Relaxed structures: Fm-3m NaF(100) on Ia-3 Sc2O3(100)

10 cells of NaF(100) on 1 of Sc2O3(100), with [021] along [001]; the film is strained by −3.2% and −3.2% in the plane and +1.3% along its normal. The learned potential PET-MAD placed the film on the substrate, for up to three pairs of terminations. DFT then relaxed up to 6 Å on each side of the interface, with the rest of the substrate held and the rest of the film rigid, and the same atoms of each slab alone.

The interface (80 F, 80 Na, 96 O and 64 Sc atoms), relaxed in r2SCAN+rVV10:
320
Lattice="9.8413 0 0 0 9.8413 0 0 0 51.84" pbc="T T F"
O 8.388 6.138 6.535
Sc 4.569 7.184 7.726
Sc 9.37 7.322 7.698
Sc 7.641 4.934 7.913
Sc 2.415 0.118 8.054
O 1.343 8.156 8.247
O 3.66 1.528 8.541
O 6.145 6.564 8.517
O 8.879 3.501 8.603
O 3.496 5.941 8.636
O 6.584 0.968 8.733
O 8.446 8.693 8.697
O 3.908 8.7 8.751
O 6.215 3.91 8.995
O 1.175 1.056 9.152
O 8.749 6.106 9.192
Sc 5.095 0.454 9.746
Sc 7.415 2.397 9.707
Sc 5.031 5.153 9.938
Sc 2.434 7.289 9.927
Sc 2.573 2.319 10.036
Sc 7.355 7.495 9.999
Sc 9.763 9.535 9.987
Sc 9.694 4.529 10.096
O 1.097 6.072 10.85
O 8.801 1.177 10.912
O 3.891 3.724 10.879
O 5.934 8.697 10.879
O 3.427 1.044 11.247
O 1.197 3.401 11.207
O 6.449 6.015 11.23
O 1.532 8.728 11.158
O 6.106 1.559 11.308
O 8.313 3.835 11.293
O 3.746 6.428 11.301
O 8.649 8.365 11.392
Sc 7.33 0.061 12.042
Sc 2.495 4.914 12.029
Sc 4.619 2.433 12.392
Sc 9.478 2.442 12.395
Sc 0.35 7.385 12.392
Sc 5.262 7.389 12.374
Sc 2.473 9.826 12.729
Sc 7.369 4.925 12.752
O 1.17 1.522 13.445
O 6.091 3.399 13.445
O 8.671 6.442 13.445
O 3.75 8.32 13.445
O 8.32 1.066 13.55
O 3.399 3.855 13.55
O 1.522 5.987 13.55
O 6.442 8.775 13.55
O 3.855 1.17 13.901
O 8.775 3.75 13.901
O 5.987 6.091 13.901
O 1.066 8.671 13.901
Sc 0 0.351 14.84
Sc 2.46 2.46 14.84
Sc 7.381 2.46 14.84
Sc 4.921 4.57 14.84
Sc 0 5.272 14.84
Sc 2.46 7.381 14.84
Sc 7.381 7.381 14.84
Sc 4.921 9.49 14.84
O 5.987 1.17 15.779
O 1.066 3.75 15.779
O 3.855 6.091 15.779
O 8.775 8.671 15.779
O 1.522 1.066 16.13
O 6.442 3.855 16.13
O 8.32 5.987 16.13
O 3.399 8.775 16.13
O 8.671 1.522 16.234
O 3.75 3.399 16.234
O 1.17 6.442 16.234
O 6.091 8.32 16.234
Sc 7.381 0 16.949
Sc 2.46 4.921 16.949
Sc 0.351 2.46 17.3
Sc 5.272 2.46 17.3
Sc 4.57 7.381 17.3
Sc 9.49 7.381 17.3
Sc 2.46 0 17.651
Sc 7.381 4.921 17.651
O 3.75 1.522 18.366
O 8.671 3.399 18.366
O 6.091 6.442 18.366
O 1.17 8.32 18.366
O 6.442 1.066 18.47
O 1.522 3.855 18.47
O 3.399 5.987 18.47
O 8.32 8.775 18.47
O 1.066 1.17 18.822
O 5.987 3.75 18.822
O 8.775 6.091 18.822
O 3.855 8.671 18.822
Sc 4.921 0.351 19.761
Sc 2.46 2.46 19.761
Sc 7.381 2.46 19.761
Sc 0 4.57 19.761
Sc 4.921 5.272 19.761
Sc 2.46 7.381 19.761
Sc 7.381 7.381 19.761
Sc 0 9.49 19.761
O 8.775 1.17 20.699
O 3.855 3.75 20.699
O 1.066 6.091 20.699
O 5.987 8.671 20.699
O 3.399 1.066 21.05
O 8.32 3.855 21.05
O 6.442 5.987 21.05
O 1.522 8.775 21.05
O 6.091 1.522 21.155
O 1.17 3.399 21.155
O 3.75 6.442 21.155
O 8.671 8.32 21.155
Sc 2.476 4.91 21.844
Sc 7.379 0.03 21.871
Sc 4.569 2.454 22.228
Sc 9.488 2.457 22.219
Sc 0.361 7.412 22.22
Sc 5.238 7.395 22.203
Sc 7.372 4.935 22.576
Sc 2.471 9.814 22.568
O 1.175 1.504 23.258
O 6.102 3.42 23.276
O 3.389 3.823 23.349
O 1.543 6.008 23.319
O 3.731 8.303 23.265
O 8.303 1.11 23.418
O 8.676 6.445 23.414
O 6.415 8.812 23.379
O 3.883 1.144 23.739
O 8.765 3.775 23.74
O 6 6.132 23.716
O 1.036 8.693 23.714
Sc 0.172 5.282 24.532
Sc 2.463 2.373 24.648
Sc 4.878 4.641 24.629
Sc 7.317 7.54 24.576
Sc 0.046 0.37 24.712
Sc 7.423 2.552 24.689
Sc 2.414 7.425 24.793
Sc 4.794 9.406 24.76
O 1.089 3.731 25.464
O 3.706 5.988 25.497
O 8.693 8.762 25.505
O 5.963 1.133 25.738
O 3.354 8.777 25.869
O 1.446 1.148 26.001
O 3.76 3.365 25.977
O 6.401 3.916 25.976
O 1.004 6.342 26.016
O 6.183 8.239 26.12
O 8.59 1.627 26.183
Sc 2.378 4.898 26.631
Sc 7.408 9.777 26.551
Sc 5.239 2.571 26.886
Sc 0.474 2.586 27.061
Na 4.374 7.31 27.316
Na 2.56 9.622 27.663
Na 7.274 5.171 27.809
O 1.833 3.614 28.101
F 8.954 3.893 28.071
F 3.88 1.64 28.211
F 2.861 6.028 28.279
Na 0.643 6.396 28.424
F 7.338 0.078 28.64
F 0.213 1.286 28.841
F 6.047 2.91 28.816
F 5.564 5.858 28.912
F 8.403 7.031 28.893
Na 8.094 2.191 28.994
Na 6.409 7.816 29.029
F 1.433 8.368 29.023
F 4.496 8.792 29.038
Na 4.005 4.37 29.083
Na 9.34 9.036 29.053
Na 5.388 0.797 29.362
Na 2.138 1.959 29.488
F 8.272 2.115 31.239
Na 9.352 4.106 31.185
Na 5.394 6.05 31.203
Na 8.36 6.972 31.218
Na 1.542 8.038 31.152
F 2.446 0.318 31.332
Na 6.329 3.172 31.329
F 4.317 4.05 31.28
F 0.479 6.054 31.296
F 6.392 8.048 31.311
Na 4.293 8.889 31.266
F 9.295 9.009 31.348
Na 0.399 1.115 31.416
F 1.499 3.04 31.407
F 7.371 5.036 31.44
Na 2.377 5.098 31.408
Na 7.358 0.121 31.549
F 5.401 1.123 31.472
F 3.426 6.956 31.562
Na 3.496 2.129 31.741
Na 0.454 6.065 33.648
Na 2.417 0.128 33.716
F 0.438 1.13 33.696
Na 8.319 2.145 33.712
F 6.337 3.091 33.681
Na 4.399 4.126 33.747
F 9.321 4.078 33.679
F 2.414 5.042 33.731
Na 7.359 5.075 33.687
F 5.39 6.044 33.722
Na 3.413 7.03 33.742
F 8.329 7.042 33.693
F 1.448 8.027 33.703
Na 6.353 7.997 33.672
F 4.396 9.018 33.697
Na 9.331 8.972 33.705
F 7.368 0.151 33.75
Na 5.393 1.11 33.786
F 3.416 2.124 33.844
Na 1.42 3.1 33.751
F 2.426 0.147 36.042
Na 7.347 0.147 36.042
Na 0.458 1.131 36.042
F 5.379 1.131 36.042
Na 3.41 2.115 36.042
F 8.331 2.115 36.042
F 1.442 3.099 36.042
Na 6.363 3.099 36.042
F 4.394 4.083 36.042
Na 9.315 4.083 36.042
Na 2.426 5.067 36.042
F 7.347 5.067 36.042
F 0.458 6.051 36.042
Na 5.379 6.051 36.042
F 3.41 7.036 36.042
Na 8.331 7.036 36.042
Na 1.442 8.02 36.042
F 6.363 8.02 36.042
Na 4.394 9.004 36.042
F 9.315 9.004 36.042
Na 2.426 0.147 38.344
F 7.347 0.147 38.344
F 0.458 1.131 38.344
Na 5.379 1.131 38.344
F 3.41 2.115 38.344
Na 8.331 2.115 38.344
Na 1.442 3.099 38.344
F 6.363 3.099 38.344
Na 4.394 4.083 38.344
F 9.315 4.083 38.344
F 2.426 5.067 38.344
Na 7.347 5.067 38.344
Na 0.458 6.051 38.344
F 5.379 6.051 38.344
Na 3.41 7.036 38.344
F 8.331 7.036 38.344
F 1.442 8.02 38.344
Na 6.363 8.02 38.344
F 4.394 9.004 38.344
Na 9.315 9.004 38.344
F 2.426 0.147 40.645
Na 7.347 0.147 40.645
Na 0.458 1.131 40.645
F 5.379 1.131 40.645
Na 3.41 2.115 40.645
F 8.331 2.115 40.645
F 1.442 3.099 40.645
Na 6.363 3.099 40.645
F 4.394 4.083 40.645
Na 9.315 4.083 40.645
Na 2.426 5.067 40.645
F 7.347 5.067 40.645
F 0.458 6.051 40.645
Na 5.379 6.051 40.645
F 3.41 7.036 40.645
Na 8.331 7.036 40.645
Na 1.442 8.02 40.645
F 6.363 8.02 40.645
Na 4.394 9.004 40.645
F 9.315 9.004 40.645
Na 2.432 0.15 42.964
F 7.355 0.151 42.956
F 0.466 1.135 42.956
Na 5.385 1.135 42.964
F 3.418 2.12 42.956
Na 8.337 2.119 42.964
Na 1.448 3.103 42.964
F 6.37 3.104 42.956
Na 4.401 4.087 42.964
F 9.323 4.088 42.956
F 2.434 5.072 42.956
Na 7.353 5.071 42.964
Na 0.464 6.055 42.964
F 5.386 6.056 42.956
Na 3.417 7.039 42.964
F 8.339 7.04 42.956
F 1.45 8.024 42.956
Na 6.369 8.023 42.964
F 4.402 9.008 42.956
Na 9.321 9.008 42.964
F 2.428 0.146 45.304
Na 7.348 0.145 45.26
Na 0.459 1.129 45.26
F 5.381 1.13 45.304
Na 3.412 2.113 45.26
F 8.333 2.115 45.304
F 1.444 3.099 45.304
Na 6.364 3.098 45.26
F 4.396 4.083 45.304
Na 9.316 4.082 45.26
Na 2.427 5.066 45.26
F 7.349 5.067 45.304
Na 5.38 6.05 45.26
F 0.46 6.051 45.304
F 3.412 7.035 45.304
Na 8.332 7.034 45.26
Na 1.443 8.018 45.26
F 6.365 8.019 45.304
Na 4.396 9.002 45.26
F 9.317 9.003 45.304

The strained slab of Fm-3m NaF(100) alone (80 F and 80 Na atoms), relaxed in r2SCAN+rVV10:
160
Lattice="9.8413 0 0 0 9.8413 0 0 0 30.24" pbc="T T F"
Na 2.43 0.148 7.035
F 7.351 0.147 7.02
F 0.462 1.132 7.019
Na 5.383 1.132 7.038
F 3.414 2.116 7.02
Na 8.335 2.116 7.036
Na 1.446 3.1 7.035
F 6.367 3.1 7.021
Na 4.399 4.084 7.037
F 9.319 4.084 7.018
F 2.431 5.068 7.02
Na 7.351 5.068 7.036
Na 0.462 6.052 7.036
F 5.383 6.052 7.02
Na 3.415 7.037 7.035
F 8.335 7.036 7.021
F 1.446 8.021 7.019
Na 6.366 8.02 7.037
F 4.399 9.005 7.02
Na 9.319 9.005 7.035
F 2.429 0.148 9.347
Na 7.35 0.147 9.344
Na 0.461 1.132 9.341
F 5.382 1.133 9.348
Na 3.412 2.116 9.344
F 8.334 2.116 9.347
F 1.444 3.101 9.347
Na 6.365 3.101 9.346
F 4.398 4.085 9.348
Na 9.316 4.085 9.341
Na 2.429 5.069 9.342
F 7.35 5.069 9.348
F 0.461 6.053 9.347
Na 5.382 6.052 9.344
F 3.414 7.037 9.348
Na 8.334 7.037 9.344
Na 1.445 8.021 9.342
F 6.366 8.021 9.348
Na 4.398 9.005 9.344
F 9.318 9.005 9.347
Na 2.429 0.149 11.664
F 7.35 0.149 11.664
F 0.461 1.133 11.663
Na 5.381 1.134 11.664
F 3.413 2.118 11.663
Na 8.334 2.117 11.663
Na 1.445 3.102 11.664
F 6.366 3.102 11.664
Na 4.397 4.085 11.664
F 9.318 4.086 11.664
F 2.43 5.07 11.664
Na 7.35 5.07 11.665
Na 0.461 6.054 11.664
F 5.382 6.054 11.664
Na 3.413 7.038 11.664
F 8.334 7.038 11.663
F 1.445 8.022 11.663
Na 6.366 8.022 11.665
F 4.398 9.007 11.664
Na 9.318 9.006 11.663
F 2.429 0.15 13.979
Na 7.35 0.15 13.979
Na 0.461 1.134 13.979
F 5.382 1.134 13.979
Na 3.413 2.118 13.979
F 8.334 2.118 13.979
F 1.445 3.102 13.979
Na 6.366 3.102 13.979
F 4.398 4.086 13.979
Na 9.318 4.086 13.979
Na 2.429 5.071 13.979
F 7.35 5.071 13.979
F 0.461 6.055 13.979
Na 5.382 6.055 13.979
F 3.413 7.039 13.979
Na 8.334 7.039 13.979
Na 1.445 8.023 13.979
F 6.366 8.023 13.979
Na 4.398 9.007 13.979
F 9.318 9.007 13.979
Na 2.429 0.15 16.281
F 7.35 0.15 16.281
F 0.461 1.134 16.281
Na 5.382 1.134 16.281
F 3.413 2.118 16.281
Na 8.334 2.118 16.281
Na 1.445 3.102 16.281
F 6.366 3.102 16.281
Na 4.398 4.086 16.281
F 9.318 4.086 16.281
F 2.429 5.071 16.281
Na 7.35 5.071 16.281
Na 0.461 6.055 16.281
F 5.382 6.055 16.281
Na 3.413 7.039 16.281
F 8.334 7.039 16.281
F 1.445 8.023 16.281
Na 6.366 8.023 16.281
F 4.398 9.007 16.281
Na 9.318 9.007 16.281
F 2.429 0.15 18.583
Na 7.35 0.15 18.583
Na 0.461 1.134 18.583
F 5.382 1.134 18.583
Na 3.413 2.118 18.583
F 8.334 2.118 18.583
F 1.445 3.102 18.583
Na 6.366 3.102 18.583
F 4.398 4.086 18.583
Na 9.318 4.086 18.583
Na 2.429 5.071 18.583
F 7.35 5.071 18.583
F 0.461 6.055 18.583
Na 5.382 6.055 18.583
F 3.413 7.039 18.583
Na 8.334 7.039 18.583
Na 1.445 8.023 18.583
F 6.366 8.023 18.583
Na 4.398 9.007 18.583
F 9.318 9.007 18.583
Na 2.436 0.154 20.901
F 7.358 0.155 20.893
F 0.469 1.139 20.893
Na 5.388 1.138 20.901
F 3.421 2.123 20.893
Na 8.34 2.122 20.901
Na 1.451 3.106 20.901
F 6.374 3.107 20.893
Na 4.404 4.09 20.901
F 9.326 4.091 20.893
F 2.437 5.075 20.893
Na 7.356 5.074 20.901
Na 0.467 6.058 20.901
F 5.389 6.059 20.893
Na 3.42 7.043 20.901
F 8.342 7.043 20.893
F 1.453 8.028 20.893
Na 6.372 8.027 20.901
F 4.405 9.012 20.893
Na 9.324 9.011 20.901
F 2.431 0.15 23.241
Na 7.351 0.148 23.197
Na 0.462 1.132 23.197
F 5.384 1.134 23.241
Na 3.415 2.117 23.197
F 8.336 2.118 23.241
F 1.447 3.102 23.241
Na 6.367 3.101 23.197
F 4.4 4.086 23.241
Na 9.319 4.085 23.197
Na 2.43 5.069 23.197
F 7.352 5.07 23.241
F 0.463 6.054 23.241
Na 5.383 6.053 23.197
F 3.416 7.038 23.241
Na 8.335 7.037 23.197
Na 1.446 8.021 23.197
F 6.368 8.023 23.241
Na 4.399 9.005 23.197
F 9.32 9.007 23.241

The interface (80 F, 80 Na, 96 O and 64 Sc atoms), relaxed in r2SCAN+rVV10:
320
Lattice="9.8413 0 0 0 9.8413 0 0 0 53.76" pbc="T T F"
O 6.272 3.726 7.075
O 8.486 6.121 7.073
Sc 5.436 2.523 8.233
Sc 7.379 4.925 8.19
Sc 9.33 7.316 8.237
Sc 2.461 0.001 8.643
O 3.631 1.706 8.922
O 1.294 8.139 8.92
O 6.395 1.089 9.223
O 8.736 3.509 9.229
O 6.023 6.335 9.228
O 8.369 8.752 9.224
O 1.22 0.989 9.729
O 6.046 3.674 9.745
O 8.712 6.167 9.745
O 3.703 8.853 9.73
Sc 7.507 2.391 10.396
Sc 7.256 7.45 10.397
Sc 5.036 0.363 10.501
Sc 9.727 9.479 10.502
Sc 2.496 2.328 10.595
Sc 9.573 4.614 10.616
Sc 5.191 5.227 10.617
Sc 2.428 7.515 10.597
O 3.816 3.744 11.421
O 1.106 6.099 11.421
O 8.817 1.152 11.48
O 5.946 8.691 11.48
O 1.144 3.413 11.731
O 3.778 6.429 11.731
O 3.425 1.072 11.802
O 1.496 8.77 11.802
O 6.117 1.499 11.931
O 8.262 3.804 11.883
O 6.502 6.04 11.882
O 8.647 8.345 11.93
Sc 2.46 4.919 12.548
Sc 7.38 0 12.634
Sc 9.483 2.446 12.965
Sc 4.604 2.463 12.959
Sc 0.318 7.379 12.959
Sc 5.28 7.397 12.964
Sc 2.46 0 13.334
Sc 7.38 4.921 13.366
O 1.17 1.522 14.024
O 6.091 3.399 14.024
O 8.671 6.442 14.024
O 3.75 8.32 14.024
O 8.32 1.066 14.128
O 3.399 3.855 14.128
O 1.522 5.987 14.128
O 6.442 8.775 14.128
O 3.855 1.17 14.48
O 8.775 3.75 14.48
O 5.987 6.091 14.48
O 1.066 8.671 14.48
Sc 0 0.351 15.419
Sc 2.46 2.46 15.419
Sc 7.381 2.46 15.419
Sc 4.921 4.57 15.419
Sc 0 5.272 15.419
Sc 2.46 7.381 15.419
Sc 7.381 7.381 15.419
Sc 4.921 9.49 15.419
O 5.987 1.17 16.357
O 1.066 3.75 16.357
O 3.855 6.091 16.357
O 8.775 8.671 16.357
O 1.522 1.066 16.709
O 6.442 3.855 16.709
O 8.32 5.987 16.709
O 3.399 8.775 16.709
O 8.671 1.522 16.813
O 3.75 3.399 16.813
O 1.17 6.442 16.813
O 6.091 8.32 16.813
Sc 7.381 0 17.528
Sc 2.46 4.921 17.528
Sc 0.351 2.46 17.879
Sc 5.272 2.46 17.879
Sc 4.57 7.381 17.879
Sc 9.49 7.381 17.879
Sc 2.46 0 18.23
Sc 7.381 4.921 18.23
O 3.75 1.522 18.945
O 8.671 3.399 18.945
O 6.091 6.442 18.945
O 1.17 8.32 18.945
O 6.442 1.066 19.049
O 1.522 3.855 19.049
O 3.399 5.987 19.049
O 8.32 8.775 19.049
O 1.066 1.17 19.4
O 5.987 3.75 19.4
O 8.775 6.091 19.4
O 3.855 8.671 19.4
Sc 4.921 0.351 20.339
Sc 2.46 2.46 20.339
Sc 7.381 2.46 20.339
Sc 0 4.57 20.339
Sc 4.921 5.272 20.339
Sc 2.46 7.381 20.339
Sc 7.381 7.381 20.339
Sc 0 9.49 20.339
O 8.775 1.17 21.278
O 3.855 3.75 21.278
O 1.066 6.091 21.278
O 5.987 8.671 21.278
O 3.399 1.066 21.629
O 8.32 3.855 21.629
O 6.442 5.987 21.629
O 1.522 8.775 21.629
O 6.091 1.522 21.734
O 1.17 3.399 21.734
O 3.75 6.442 21.734
O 8.671 8.32 21.734
Sc 7.381 0 22.416
Sc 2.46 4.92 22.39
Sc 4.561 2.44 22.798
Sc 9.521 2.458 22.811
Sc 0.36 7.4 22.798
Sc 5.241 7.383 22.81
Sc 2.46 0 23.141
Sc 7.381 4.92 23.208
O 1.194 1.499 23.852
O 3.343 3.81 23.873
O 1.577 6.031 23.874
O 3.727 8.342 23.853
O 8.342 1.044 23.952
O 6.057 3.413 24.007
O 8.705 6.426 24.007
O 6.419 8.797 23.952
O 3.904 1.142 24.287
O 8.718 3.729 24.33
O 6.044 6.111 24.329
O 1.017 8.699 24.287
Sc 4.676 4.63 25.114
Sc 0.244 5.209 25.115
Sc 7.387 2.283 25.161
Sc 7.376 7.556 25.159
Sc 0.087 0.365 25.302
Sc 2.573 2.385 25.344
Sc 2.348 7.454 25.344
Sc 4.834 9.475 25.302
O 1.121 3.648 25.956
O 3.799 6.192 25.952
O 6.117 1.001 26.118
O 8.647 8.837 26.116
O 3.842 3.496 26.509
O 1.079 6.343 26.51
O 1.517 1.074 26.596
O 3.405 8.764 26.599
O 8.593 1.702 26.732
O 6.171 8.135 26.732
Sc 7.382 9.839 27.241
Sc 2.46 4.918 27.318
Sc 0.482 2.449 27.6
Sc 4.442 7.385 27.597
O 3.638 5.923 28.546
O 1.294 3.906 28.551
Na 2.464 9.834 28.767
F 0.276 1.174 29.318
F 4.65 8.647 29.323
F 7.384 9.83 29.331
Na 4.303 4.109 29.959
Na 0.626 5.71 29.985
Na 5.261 0.974 30.087
Na 9.508 8.839 30.078
F 3.282 1.749 30.186
F 1.647 8.065 30.19
F 6.299 2.918 30.293
F 8.47 6.895 30.295
Na 8.264 1.959 30.366
Na 6.506 7.854 30.362
Na 1.49 2.994 30.548
Na 7.384 4.906 30.467
Na 3.443 6.825 30.547
F 9.242 3.849 30.61
F 5.529 5.964 30.611
F 2.47 4.907 30.895
F 5.462 0.882 32.41
F 9.308 8.932 32.407
Na 3.452 1.928 32.527
Na 1.476 7.886 32.53
Na 6.369 2.937 32.644
Na 8.4 6.876 32.643
F 8.37 1.898 32.678
F 6.399 7.915 32.678
F 1.463 2.875 32.836
Na 9.376 3.956 32.799
F 7.385 4.906 32.799
Na 5.392 5.854 32.799
F 3.465 6.938 32.838
Na 0.529 0.939 32.881
F 4.432 3.862 32.889
F 0.497 5.948 32.879
Na 4.399 8.872 32.879
F 2.465 9.828 32.889
Na 7.385 9.827 32.897
Na 2.466 4.905 32.966
F 0.464 0.951 35.13
Na 5.408 0.99 35.143
F 3.461 1.933 35.129
Na 8.373 1.973 35.108
Na 1.5 2.922 35.121
F 6.416 2.913 35.076
Na 4.438 3.904 35.12
F 9.361 3.917 35.122
Na 7.384 4.905 35.082
Na 0.49 5.907 35.116
F 5.409 5.895 35.124
Na 3.428 6.891 35.121
F 8.355 6.898 35.074
Na 6.396 7.838 35.107
F 1.467 7.878 35.126
Na 9.361 8.821 35.145
F 4.465 8.861 35.129
Na 2.464 9.826 35.126
F 7.385 9.826 35.101
F 2.464 4.906 35.191
Na 0.496 0.969 37.438
F 5.417 0.969 37.438
Na 3.448 1.953 37.438
F 8.369 1.953 37.438
F 1.48 2.937 37.438
Na 6.401 2.937 37.438
F 4.433 3.921 37.438
Na 9.353 3.921 37.438
Na 2.464 4.905 37.438
F 7.385 4.905 37.438
F 0.496 5.889 37.438
Na 5.417 5.889 37.438
F 3.448 6.874 37.438
Na 8.369 6.874 37.438
Na 1.48 7.858 37.438
F 6.401 7.858 37.438
Na 4.433 8.842 37.438
F 9.353 8.842 37.438
F 2.464 9.826 37.438
Na 7.385 9.826 37.438
F 0.496 0.969 39.74
Na 5.417 0.969 39.74
F 3.448 1.953 39.74
Na 8.369 1.953 39.74
Na 1.48 2.937 39.74
F 6.401 2.937 39.74
Na 4.433 3.921 39.74
F 9.353 3.921 39.74
F 2.464 4.905 39.74
Na 7.385 4.905 39.74
Na 0.496 5.889 39.74
F 5.417 5.889 39.74
Na 3.448 6.874 39.74
F 8.369 6.874 39.74
F 1.48 7.858 39.74
Na 6.401 7.858 39.74
F 4.433 8.842 39.74
Na 9.353 8.842 39.74
Na 2.464 9.826 39.74
F 7.385 9.826 39.74
Na 0.496 0.969 42.041
F 5.417 0.969 42.041
Na 3.448 1.953 42.041
F 8.369 1.953 42.041
F 1.48 2.937 42.041
Na 6.401 2.937 42.041
F 4.433 3.921 42.041
Na 9.353 3.921 42.041
Na 2.464 4.905 42.041
F 7.385 4.905 42.041
F 0.496 5.889 42.041
Na 5.417 5.889 42.041
F 3.448 6.874 42.041
Na 8.369 6.874 42.041
Na 1.48 7.858 42.041
F 6.401 7.858 42.041
Na 4.433 8.842 42.041
F 9.353 8.842 42.041
F 2.464 9.826 42.041
Na 7.385 9.826 42.041
F 0.504 0.973 44.352
Na 5.423 0.973 44.36
F 3.456 1.958 44.352
Na 8.375 1.957 44.36
Na 1.486 2.941 44.36
F 6.408 2.942 44.352
Na 4.439 3.925 44.36
F 9.361 3.926 44.352
F 2.472 4.91 44.352
Na 7.391 4.909 44.36
Na 0.502 5.893 44.36
F 5.424 5.894 44.352
Na 3.455 6.877 44.36
F 8.377 6.878 44.352
F 1.488 7.862 44.352
Na 6.407 7.861 44.36
F 4.44 8.847 44.352
Na 9.359 8.846 44.36
Na 2.47 9.83 44.36
F 7.393 9.831 44.352
Na 0.497 0.967 46.656
F 5.419 0.968 46.7
Na 3.45 1.951 46.656
F 8.371 1.953 46.7
F 1.482 2.937 46.7
Na 6.402 2.936 46.656
F 4.435 3.921 46.7
Na 9.354 3.92 46.656
Na 2.465 4.904 46.656
F 7.387 4.905 46.7
F 0.498 5.889 46.7
Na 5.418 5.888 46.656
F 3.45 6.873 46.7
Na 8.37 6.872 46.656
Na 1.481 7.856 46.656
F 6.403 7.857 46.7
Na 4.434 8.84 46.656
F 9.355 8.841 46.7
F 2.466 9.826 46.7
Na 7.386 9.824 46.656
